Relaxed surfaces of NaSiBe5Li5Sn4Cu4S20 (I-4)

Miller indices refer to the conventional cell with roughly a = 12.1 Å, c = 10.3 Å. A slab's termination, or an adsorbate's site, needn't be the most stable one. Unless it was free, the lattice is the bulk crystal's, which may come from another functional.

A (121) slab (15 Be, 12 Cu, 15 Li, 3 Na, 60 S, 3 Si and 12 Sn atoms), relaxed in r2SCAN with the first 47 atoms held:
120
Lattice="10.017 0 0 2.0288 15.8086 0 0 0 28.7613" pbc="T T F"
Na 5.326 1.888 11.673
Li 4.068 8.162 11.689
Li 8.621 11.409 11.664
Li 2.926 14.58 11.741
S 7.573 5.902 12.215
S 2.994 2.786 12.255
S 6.476 12.181 12.33
S 1.958 9.13 12.355
S 10.726 15.206 12.443
Be 3.199 4.817 12.767
Be 8.866 1.501 12.947
Be 7.671 7.934 12.874
Be 2.01 11.213 12.876
Be 6.594 14.203 12.907
S 1.263 5.385 13.37
S 4.616 14.843 13.446
S 5.682 8.435 13.479
S 10.071 11.891 13.526
S 6.976 2.137 13.621
Sn 6.812 4.505 14.038
Sn 2.415 1.348 14.1
Sn 1.159 7.67 14.097
Sn 5.591 10.78 14.066
Si 10.017 13.98 14.075
S 4.519 5.131 14.432
S 3.367 11.635 14.427
S 7.992 14.59 14.52
S 10.144 1.903 14.571
S 8.909 8.376 14.561
Cu 9.06 10.607 15.224
Cu 3.502 13.801 15.223
Li 10.334 4.218 15.277
Cu 4.795 7.286 15.304
Cu 5.973 0.985 15.355
S 11.278 14.233 15.811
S 3.829 1.59 16.046
S 8.111 4.834 16.03
S 2.639 7.743 15.998
S 6.913 11.007 16.068
Li 7.081 13.393 16.401
Li 9.393 0.73 16.495
Li 3.93 3.976 16.469
Li 8.252 7.148 16.546
Na 2.663 10.264 16.478
S 4.91 14.278 17.02
S 1.785 4.749 17.135
S 10.348 11.163 17.061
S 7.964 10.237 7.544
S 4.596 0.884 7.605
S 9.241 3.877 7.603
S 2.353 13.386 7.59
S 3.437 6.794 7.819
S 5.955 12.818 8.378
Be 7.785 11.978 8.522
S 8.228 0.064 8.642
Be 4.428 2.609 8.608
Be 9.117 5.596 8.623
S 7.249 6.451 8.595
S 1.504 9.503 8.618
Be 2.121 15.078 8.648
Be 3.342 8.61 8.698
S 2.598 3.528 8.757
Sn 5.866 15.084 9.146
Sn 8.24 2.415 9.152
Sn 7.163 8.765 9.194
Sn 11.501 11.853 9.153
Si 2.664 5.591 9.325
S 6.02 3.338 9.627
S 1.581 0.039 9.828
S 10.647 6.258 9.845
S 4.86 9.411 9.795
S 9.261 12.624 9.77
Li 4.95 11.756 10.324
Cu 1.634 2.276 10.434
Cu 6.157 5.49 10.396
Cu 10.649 8.508 10.504
Cu 9.423 14.811 10.495
S 3.916 5.859 11.104
S 2.733 12.225 11.229
S 7.248 15.17 11.191
S 9.497 2.614 11.278
S 8.473 9.028 11.269
Li 9.735 4.957 11.609
S 7.283 1.677 17.125
S 6.033 7.797 17.236
Be 10.491 13.191 17.518
Be 3.054 0.51 17.638
Be 7.424 3.726 17.633
Be 1.907 6.769 17.651
Be 6.303 9.912 17.718
S 5.446 4.428 18.343
S 8.578 13.771 18.293
S 1.06 0.996 18.415
S 9.993 7.444 18.405
S 4.407 10.533 18.557
Sn 4.12 12.96 18.842
Sn 6.596 0.275 18.95
Sn 0.947 3.381 18.931
Si 5.399 6.536 18.856
Sn 9.886 9.82 19.01
S 1.76 13.468 19.229
S 8.675 4.07 19.341
S 3.336 7.109 19.288
S 4.277 0.978 19.366
S 7.55 10.371 19.427
Cu 8.463 6.298 19.505
Cu 4.015 3.237 19.569
Cu 2.996 9.302 19.717
Cu 11.623 15.691 19.664
Li 7.23 12.719 20.022
Li 5.93 9.071 20.427
S 6.538 6.79 20.609
Li 4.613 15.714 20.593
Li 1.966 6.005 20.783
S 7.877 0.566 20.935
S 2.261 3.693 20.916
Na 6.784 3.174 20.988
S 11.283 9.906 20.987
S 5 13.378 21.019
Li 2.202 12.065 21.091

A (101) slab (10 Be, 8 Cu, 10 Li, 2 Na, 40 S, 2 Si and 8 Sn atoms), relaxed in r2SCAN with the first 36 atoms held:
80
Lattice="10.017 0 0 -2.6628 9.6566 0 0 0 30.3382" pbc="T T F"
Be 8.749 3.961 11.744
S 3.17 0.089 12.047
Sn 0.882 0.805 12.179
S 2.54 6.478 12.239
S 4.616 3.321 12.645
Li 0.317 7.387 12.586
Li 2.399 4.214 12.943
S 6.337 0.359 12.987
Be 4.448 1.246 13.256
S 8.012 3.97 13.715
S 6.132 7.016 13.773
Sn 3.839 7.755 13.804
Cu 5.856 4.712 14.089
S 0.303 0.475 14.495
Na 7.988 1.545 14.553
S -0.629 7.323 14.821
Be 7.452 8.116 15.062
S 3.738 1.104 15.278
S 1.742 4.137 15.276
Sn -0.525 4.979 15.327
Cu 1.591 1.871 15.811
S 3.078 7.45 16.08
S 4.969 4.624 16.245
Li 0.907 8.526 16.176
Be 2.98 5.359 16.52
Sn 5.06 2.298 16.901
S 7.284 1.376 17.014
S 6.727 8.09 17.107
Cu 4.486 8.758 17.402
S 8.693 4.58 17.565
Li 6.583 5.751 17.661
S 0.58 1.602 17.923
Be 8.641 2.514 18.15
S -0.004 8.423 18.404
S 2.13 5.227 18.478
Si -2.029 9.174 18.486
S 6.581 8.368 7.342
Sn 4.187 7.837 7.384
S 8.284 5.137 7.571
Cu 6.506 6.34 8.297
S 0.58 1.791 8.38
Li 8.522 2.936 8.407
S -0.292 8.661 8.495
Be -2.23 9.439 8.745
S 2.044 5.472 9.002
Sn -0.255 6.337 8.993
S 4.092 2.516 9.219
Cu 1.827 3.232 9.497
Li 4.015 0.167 9.746
S 3.485 8.6 9.673
S 5.266 5.66 10.085
Be 3.291 6.605 10.285
S 7.346 2.79 10.555
Si 5.284 3.527 10.578
S 6.812 9.226 10.697
Cu 7.352 0.466 10.895
S -1.066 5.973 11.271
Li 6.797 6.933 11.447
S 0.711 3.155 11.567
Cu -0.036 6.052 18.842
S 4.107 1.956 19.065
Li 1.909 2.968 19.303
S 3.33 8.644 19.534
Be 1.349 9.619 19.633
S 5.906 5.546 19.988
S 7.885 2.517 20.108
Sn 3.584 6.292 20.09
Li 7.743 0.255 20.405
Li 5.638 3.073 20.518
S 7.219 8.832 20.483
Be 7.427 6.761 20.561
S -0.814 6.025 21.034
Cu 1.362 0.572 21.348
S 1.099 2.758 21.588
S 3.497 0.263 21.731
Sn 8.8 3.713 22.115
Be 2.825 3.511 22.172
S 4.303 2.118 22.431
S 3.113 5.545 22.358
Na 0.991 7.292 22.621

A (111) slab (20 Be, 16 Cu, 20 Li, 4 Na, 80 S, 4 Si and 16 Sn atoms), relaxed in r2SCAN with the first 71 atoms held:
160
Lattice="15.9382 0 0 6.6941 14.4643 0 0 0 29.0572" pbc="T T F"
Li 7.339 2.75 11.745
Sn 18.723 9.895 11.718
S 10.526 7.563 11.997
S 14.71 0.375 12.055
Be 10.103 5.436 12.057
S 12.938 10.162 12.136
Cu 21.225 12.537 12.131
S 1.87 3.298 12.153
Na 1.275 0.815 12.409
Si 12.591 8.047 12.409
S 4.227 5.6 12.524
Be 3.91 3.52 12.616
S 6.892 8.572 12.739
Cu 15.126 10.695 12.833
S 15.453 13.003 12.753
S 11.631 1.193 12.973
Sn 6.48 6.213 13.079
Li 17.832 13.336 13.085
S 14.035 3.623 13.3
Cu 9.123 8.919 13.32
S 16.567 6.643 13.429
S 9.247 11.256 13.392
Be 13.652 1.517 13.47
S 12.237 13.839 13.492
Li 11.635 11.496 13.66
Sn 16.308 4.28 13.762
S 10.694 4.732 13.95
S 7.815 1.867 13.953
S 19.215 9.382 14.011
Li 18.887 6.977 14.059
Be 14.265 14.21 14.059
Sn 10.128 2.43 14.378
Li 5.59 9.699 14.447
S 5.928 12.082 14.353
S 13.003 7.474 14.451
S 4.389 2.876 14.609
Cu 12.859 5.13 14.653
Be 8.037 12.344 14.793
S 8.427 14.412 14.78
S 15.999 10.155 14.937
Sn 4.06 0.524 15.019
Li 15.308 7.843 15.046
S 18.495 12.657 15.298
S 14.213 0.791 15.437
Cu 6.562 3.166 15.431
S 6.741 5.468 15.355
Be 18.072 10.529 15.358
S 9.839 8.391 15.453
Na 9.244 5.908 15.71
Si 20.56 13.14 15.71
S 12.196 10.693 15.824
Be 11.879 8.613 15.917
S 14.861 13.665 16.04
Cu 16.401 1.324 16.133
S 16.728 3.632 16.054
S 3.662 6.286 16.274
Li 3.169 3.965 16.385
Sn 14.449 11.306 16.379
S 6.066 8.716 16.601
Cu 17.093 14.012 16.621
S 10.522 1.885 16.693
S 8.598 11.736 16.73
S 13.512 4.468 16.792
Be 5.683 6.61 16.771
Li 12.91 2.124 16.961
Sn 8.338 9.373 17.063
S 4.552 0.011 17.312
S 15.784 6.96 17.254
S 18.664 9.825 17.25
Be 15.54 4.838 17.36
Li 10.918 12.071 17.36
S 5.861 1.954 7.869
S 8.256 4.262 7.916
S 11.319 7.04 7.958
Li 12.076 14.142 8.168
S 15.933 0.094 8.326
Be 1.791 0.904 8.539
S 9.771 13.794 8.485
S 2.476 2.817 8.65
Be 7.648 2.448 8.671
Sn 10.359 5.05 8.675
Na 16.181 8.917 8.668
S 13.581 9.843 8.664
S 4.976 5.092 8.975
S 16.645 12.47 8.951
S 12.209 0.583 9.091
Si 4.562 3.064 9.188
Cu 12.937 7.872 9.205
S 14.852 3.608 9.472
Cu 7.14 5.689 9.519
S 7.43 7.887 9.468
Li 9.768 8.248 9.611
S 10.448 10.483 9.568
Sn 14.459 1.25 9.742
Be 18.339 13.233 9.75
S 16.955 6.369 9.876
Cu 17.004 4.131 9.996
S 12.81 12.94 10.032
S 8.652 1.495 10.133
Be 12.465 10.766 10.1
S 4.213 8.731 10.221
Li 3.449 6.404 10.293
Sn 15.092 13.521 10.395
S 6.512 11.2 10.623
S 9.566 13.898 10.556
Li 10.966 1.822 10.7
S 11.183 4.218 10.737
Be 6.258 9.05 10.697
Sn 8.851 11.519 10.993
Li 13.548 4.593 11.127
S 13.871 6.963 11.1
S 4.978 2.325 11.206
S 16.371 9.387 11.388
S 19.107 12.286 11.398
Cu 11.636 14.457 11.374
Be 16.078 7.255 11.466
S 8.043 5.048 11.622
S 7.197 2.751 17.596
Sn 18.122 7.507 17.723
S 20.993 12.597 17.729
Li 6.899 0.358 17.773
S 12.281 7.916 17.889
Cu 4.892 10.125 17.973
Be 9.324 2.976 18.1
Cu 14.425 8.538 18.12
S 1.335 0.815 18.151
S 9.758 5.059 18.263
Li 7.426 12.974 18.443
S 3.783 3.286 18.579
Be 3.344 1.118 18.657
Sn 12.304 5.526 18.728
S 6.13 5.913 18.735
S 14.913 10.688 18.692
Be 19.656 13.917 18.672
S 17.752 13.289 18.768
Cu 8.275 6.58 18.876
Si 5.854 3.754 18.981
S 13.6 1.267 19.211
S 16.023 4.3 19.344
Cu 2.269 4.781 19.402
S 8.646 8.759 19.41
Li 11.034 9.182 19.425
Be 13.502 11.981 19.535
S 11.601 11.413 19.593
Na 18.567 10.801 19.826
Sn 15.989 1.865 19.998
S 9.914 2.262 19.99
S 18.498 6.953 19.999
S 14.04 13.878 19.99
Li 4.859 7.507 20.073
Li 12.156 2.761 20.182
S 5.29 9.808 20.182
Be 7.22 10.228 20.16
Li 8.542 4.052 20.454
S 3.722 0.578 20.63
Cu 5.899 1.033 20.588
S 7.845 12.064 20.607
Sn 16.496 14.315 20.743
S 6.353 3.245 20.94
Sn 10.185 12.622 21.361
